Relaxed structures: P-3m1 SrZn2P2(10-11) on C2/c GdNbO4(110)

3 cells of SrZn2P2(10-11) on 3 of GdNbO4(110), with [01-1-1] along [1-1-2]; the film is strained by +0.8% and −4.0% in the plane and +1.0% along its normal. The learned potential PET-MAD placed the film on the substrate, for up to three pairs of terminations. DFT then relaxed up to 6 Å on each side of the interface, with the rest of the substrate held and the rest of the film rigid, and the same atoms of each slab alone.

The interface (24 Gd, 24 Nb, 96 O, 42 P, 21 Sr and 42 Zn atoms), relaxed in r2SCAN+rVV10:
249
Lattice="-7.4436 6.1138 0 -7.8414 -6.1138 0 0 0 53.76" pbc="T T F"
O -11.292 -0.032 6.774
O -6.197 -0.032 6.774
O -1.101 -0.032 6.774
Gd -12.741 -1.77 7.24
Gd -7.646 -1.77 7.24
Gd -2.551 -1.77 7.24
O -6.821 -3.855 7.351
O -9.169 2.259 7.351
O -4.074 2.259 7.351
O -9.285 -3.276 7.685
O -11.634 2.837 7.685
O -6.539 2.837 7.685
Nb -7.978 -5.205 8.021
Nb -10.327 0.909 8.021
Nb -5.232 0.909 8.021
O -14.074 -0.415 8.35
O -8.979 -0.415 8.35
O -3.884 -0.415 8.35
O -11.627 -1.724 9.026
O -6.532 -1.724 9.026
O -8.88 4.39 9.026
Nb -10.422 -3.182 9.196
Nb -5.327 -3.182 9.196
Nb -7.676 2.932 9.196
O -9.086 -5.058 9.611
O -11.434 1.056 9.611
O -6.339 1.056 9.611
O -6.493 -4.421 10.067
O -8.841 1.692 10.067
O -3.746 1.692 10.067
O -9.238 -2.451 10.421
O -4.143 -2.451 10.421
O -6.491 3.663 10.421
Gd -13.03 -0.452 10.468
Gd -7.935 -0.452 10.468
Gd -2.84 -0.452 10.468
Gd -8.106 -4.032 11.669
O -11.898 -2.061 11.704
O -6.803 -2.061 11.704
Gd -10.454 2.081 11.669
Gd -5.359 2.081 11.669
O -9.152 4.053 11.704
O -14.613 -0.102 12.102
O -9.518 -0.102 12.102
O -4.423 -0.102 12.102
O -12.065 0.532 12.408
O -6.97 0.533 12.408
O -1.875 0.532 12.408
Nb -10.668 -1.406 12.916
Nb -5.573 -1.406 12.916
Nb -7.922 4.708 12.916
O -9.475 -2.799 13.177
O -4.38 -2.799 13.177
O -6.728 3.314 13.177
O -6.966 -4.013 13.674
O -9.314 2.101 13.674
O -4.219 2.101 13.674
Nb -13.216 0.708 13.935
Nb -8.121 0.708 13.935
Nb -3.026 0.708 13.935
O -11.819 -1.231 14.443
O -6.724 -1.231 14.443
O -1.629 -1.231 14.443
O -14.366 -0.596 14.749
O -9.271 -0.596 14.749
O -4.176 -0.596 14.749
Gd -8.32 -2.781 15.2
O -12.022 1.371 15.187
O -6.927 1.371 15.187
O -1.832 1.371 15.187
Gd -10.668 3.333 15.2
Gd -5.573 3.333 15.2
O -7.165 -4.375 16.446
Gd -10.867 -0.223 16.433
Gd -5.772 -0.223 16.433
Gd -0.677 -0.223 16.433
O -9.513 1.738 16.446
O -4.418 1.738 16.446
O -9.915 -2.408 16.885
O -4.82 -2.408 16.885
O -7.169 3.706 16.885
O -12.463 -1.773 17.191
O -7.368 -1.773 17.191
O -9.716 4.34 17.191
Nb -5.971 -3.712 17.699
Nb -8.32 2.402 17.699
Nb -3.225 2.402 17.699
O -12.221 1.009 17.96
O -7.126 1.009 17.96
O -2.031 1.009 17.96
O -14.807 -0.205 18.457
O -9.712 -0.205 18.457
O -4.617 -0.205 18.457
Nb -8.519 -1.598 18.718
Nb -3.424 -1.598 18.718
Nb -5.772 4.516 18.718
O -7.122 -3.537 19.226
O -9.47 2.577 19.226
O -4.375 2.577 19.226
O -9.669 -2.902 19.532
O -4.574 -2.902 19.532
O -6.923 3.212 19.532
O -2.213 -0.948 19.949
Gd -8.734 -5.08 19.977
O -12.414 -0.925 19.951
O -7.327 -0.934 19.971
Gd -11.07 1.031 19.989
Gd -5.965 1.021 19.992
Gd -11.27 -2.543 21.203
Gd -6.158 -2.516 21.227
O -4.807 -0.577 21.233
Gd -8.499 3.559 21.203
O -7.197 5.562 21.217
O -9.928 -0.579 21.261
O -2.495 1.395 21.624
O -7.541 1.378 21.694
O -12.654 1.47 21.657
O -7.76 -4.044 22.015
O -10.084 2.004 22.004
O -5.004 2.039 22.016
Nb -13.862 0.194 22.441
Nb -8.748 0.128 22.503
Nb -3.652 0.144 22.503
O -12.685 -1.243 22.639
O -7.566 -1.308 22.746
O -2.465 -1.329 22.685
O -10.235 -2.6 23.302
O -7.392 3.53 23.285
O -5.067 -2.523 23.387
Nb -8.924 -3.949 23.572
Nb -6.128 2.111 23.593
Nb -11.216 2.235 23.561
O -7.537 -5.793 23.944
O -4.912 0.289 23.921
O -9.86 0.243 24.044
O -2.22 0.806 24.238
O -12.343 0.934 24.357
O -7.347 0.874 24.415
Gd -11.548 -1.22 24.524
Gd -8.663 4.858 24.494
Gd -6.472 -1.275 24.683
O -10.005 2.949 24.752
O -5.122 3.033 24.836
O -8.092 -3.051 24.954
Sr -9.088 1.203 26.354
Zn -12.609 1.071 26.876
Zn -4.945 3.054 26.898
Sr -9.307 -3.114 27.26
P -11.459 -0.988 27.318
Zn -4.897 -0.954 27.389
P -3.8 1.073 27.449
P -3.957 -3.057 27.452
P -7.204 -0.969 27.63
P -7.149 3.151 27.688
P -7.318 -5.173 27.754
Sr -1.819 -0.982 27.914
Zn -6.236 -3.126 28.614
Zn -13.8 -1.053 28.627
Zn -6.206 1.096 28.57
Zn -11.148 -0.951 29.765
Zn -3.496 1.127 29.841
Zn -11.087 3.062 29.864
P -10.146 -3.006 30.513
P -10.05 1.05 30.543
P -2.51 -0.974 30.636
Sr -7.954 -0.988 30.694
Sr -8.042 -5.073 30.783
Sr -7.823 3.043 30.765
P -5.835 -3.068 31.004
P -13.347 -1.055 30.977
P -5.691 1.016 30.96
Zn -12.191 0.972 31.741
Zn -4.483 3.024 31.736
Zn -4.702 -1.052 31.755
Zn -9.785 -3.028 32.967
Zn -2.076 -0.99 32.967
Zn -9.653 1.048 32.967
P -8.755 -5.086 33.732
P -8.622 -1.01 33.732
P -8.489 3.066 33.732
Sr -6.498 -3.072 33.944
Sr -6.365 1.004 33.944
Sr -6.233 5.08 33.944
P -4.24 -1.061 34.158
P -11.816 0.977 34.158
P -4.107 3.015 34.158
Zn -10.784 -1.08 34.924
Zn -3.076 0.958 34.924
Zn -10.652 2.996 34.924
Zn -8.335 -5.066 36.153
Zn -8.202 -0.99 36.153
Zn -8.069 3.086 36.153
P -7.171 -3.048 36.918
P -7.039 1.028 36.918
P -6.906 5.104 36.918
Sr -4.914 -1.034 37.13
Sr -12.491 1.004 37.13
Sr -4.782 3.042 37.13
P -10.366 -1.061 37.344
P -2.657 0.977 37.344
P -10.233 3.015 37.344
Zn -9.334 -3.118 38.11
Zn -1.625 -1.08 38.11
Zn -9.201 0.958 38.11
Zn -6.751 -3.028 39.339
Zn -6.619 1.048 39.339
Zn -6.486 5.124 39.339
P -5.588 -1.01 40.104
P -13.164 1.028 40.104
P -5.455 3.066 40.104
Sr -11.04 -1.034 40.316
Sr -3.331 1.004 40.316
Sr -10.907 3.042 40.316
P -8.915 -3.099 40.53
P -8.782 0.977 40.53
P -8.65 5.053 40.53
Zn -7.883 -5.156 41.296
Zn -7.75 -1.08 41.296
Zn -7.618 2.996 41.296
Zn -5.168 -0.99 42.524
Zn -12.744 1.048 42.524
Zn -5.035 3.086 42.524
P -4.138 -3.056 43.242
P -11.714 -1.018 43.242
P -4.005 1.02 43.242
Sr -9.58 -3.091 43.471
Sr -1.872 -1.053 43.471
Sr -9.448 0.985 43.471
P -7.465 -5.157 43.74
P -7.332 -1.081 43.74
P -7.2 2.995 43.74
Zn -6.29 -3.133 44.476
Zn -13.867 -1.095 44.476
Zn -6.158 0.943 44.476
Zn -11.192 -1.051 45.589
Zn -3.483 0.987 45.589
Zn -11.06 3.025 45.589
P -10.208 -3.089 46.451
P -2.499 -1.051 46.451
P -10.075 0.987 46.451
Sr -8.141 -5.144 46.751
Sr -8.008 -1.068 46.751
Sr -7.875 3.008 46.751
P -5.894 -3.128 46.921
P -13.47 -1.09 46.921
P -5.761 0.948 46.921
Zn -4.698 -1.11 47.113
Zn -12.275 0.928 47.113
Zn -4.566 2.966 47.113

The strained slab of P-3m1 SrZn2P2(10-11) alone (42 P, 21 Sr and 42 Zn atoms), relaxed in r2SCAN+rVV10:
105
Lattice="-7.4436 6.1138 0 -7.8414 -6.1138 0 0 0 33.6" pbc="T T F"
Zn -5.077 -0.94 6.825
Zn -12.653 1.098 6.825
Zn -4.944 3.136 6.825
P -4.006 -2.998 6.995
P -11.583 -0.961 6.995
P -3.874 1.077 6.995
Sr -9.491 -3.022 7.168
Sr -1.782 -0.984 7.168
Sr -9.358 1.054 7.168
P -7.409 -5.077 7.465
P -7.277 -1.002 7.465
P -7.144 3.074 7.465
Zn -6.304 -3.044 8.331
Zn -13.88 -1.006 8.331
Zn -6.171 1.031 8.331
Zn -11.191 -0.952 9.432
Zn -3.482 1.086 9.432
Zn -11.058 3.124 9.432
P -10.162 -3.008 10.189
P -2.453 -0.97 10.189
P -10.03 1.068 10.189
Sr -8.049 -5.074 10.452
Sr -7.917 -0.998 10.452
Sr -7.784 3.077 10.452
P -5.768 -3.066 10.678
P -13.344 -1.028 10.678
P -5.635 1.01 10.678
Zn -4.607 -1.05 11.41
Zn -12.183 0.988 11.41
Zn -4.475 3.026 11.41
Zn -9.762 -3.023 12.635
Zn -2.053 -0.985 12.635
Zn -9.629 1.053 12.635
P -8.731 -5.081 13.401
P -8.598 -1.005 13.401
P -8.466 3.071 13.401
Sr -6.474 -3.067 13.613
Sr -6.342 1.009 13.613
Sr -6.209 5.085 13.613
P -4.217 -1.056 13.827
P -11.793 0.982 13.827
P -4.084 3.02 13.827
Zn -10.761 -1.075 14.593
Zn -3.052 0.963 14.593
Zn -10.628 3.001 14.593
Zn -8.311 -5.061 15.821
Zn -8.179 -0.985 15.821
Zn -8.046 3.091 15.821
P -7.148 -3.043 16.587
P -7.015 1.033 16.587
P -6.883 5.109 16.587
Sr -4.891 -1.029 16.799
Sr -12.467 1.009 16.799
Sr -4.758 3.047 16.799
P -10.342 -1.056 17.012
P -2.633 0.982 17.012
P -10.21 3.02 17.012
Zn -9.31 -3.113 17.778
Zn -1.602 -1.075 17.778
Zn -9.178 0.963 17.778
Zn -6.728 -3.023 19.007
Zn -6.595 1.053 19.007
Zn -6.463 5.129 19.007
P -5.564 -1.005 19.772
P -13.141 1.033 19.772
P -5.432 3.071 19.772
Sr -11.016 -1.029 19.984
Sr -3.308 1.009 19.984
Sr -10.884 3.047 19.984
P -8.891 -3.094 20.198
P -8.759 0.982 20.198
P -8.626 5.058 20.198
Zn -7.86 -5.151 20.964
Zn -7.727 -1.075 20.964
Zn -7.594 3.001 20.964
Zn -5.144 -0.985 22.193
Zn -12.721 1.053 22.193
Zn -5.012 3.091 22.193
P -4.115 -3.051 22.91
P -11.691 -1.013 22.91
P -3.982 1.024 22.91
Sr -9.557 -3.086 23.139
Sr -1.848 -1.048 23.139
Sr -9.424 0.99 23.139
P -7.441 -5.152 23.408
P -7.309 -1.076 23.408
P -7.176 3 23.408
Zn -6.267 -3.128 24.145
Zn -13.843 -1.09 24.145
Zn -6.134 0.948 24.145
Zn -11.169 -1.046 25.257
Zn -3.46 0.992 25.257
Zn -11.036 3.03 25.257
P -10.185 -3.084 26.12
P -2.476 -1.046 26.12
P -10.052 0.992 26.12
Sr -8.117 -5.139 26.419
Sr -7.985 -1.063 26.419
Sr -7.852 3.013 26.419
P -5.871 -3.123 26.589
P -13.447 -1.085 26.589
P -5.738 0.953 26.589
Zn -4.675 -1.105 26.782
Zn -12.251 0.933 26.782
Zn -4.542 2.971 26.782
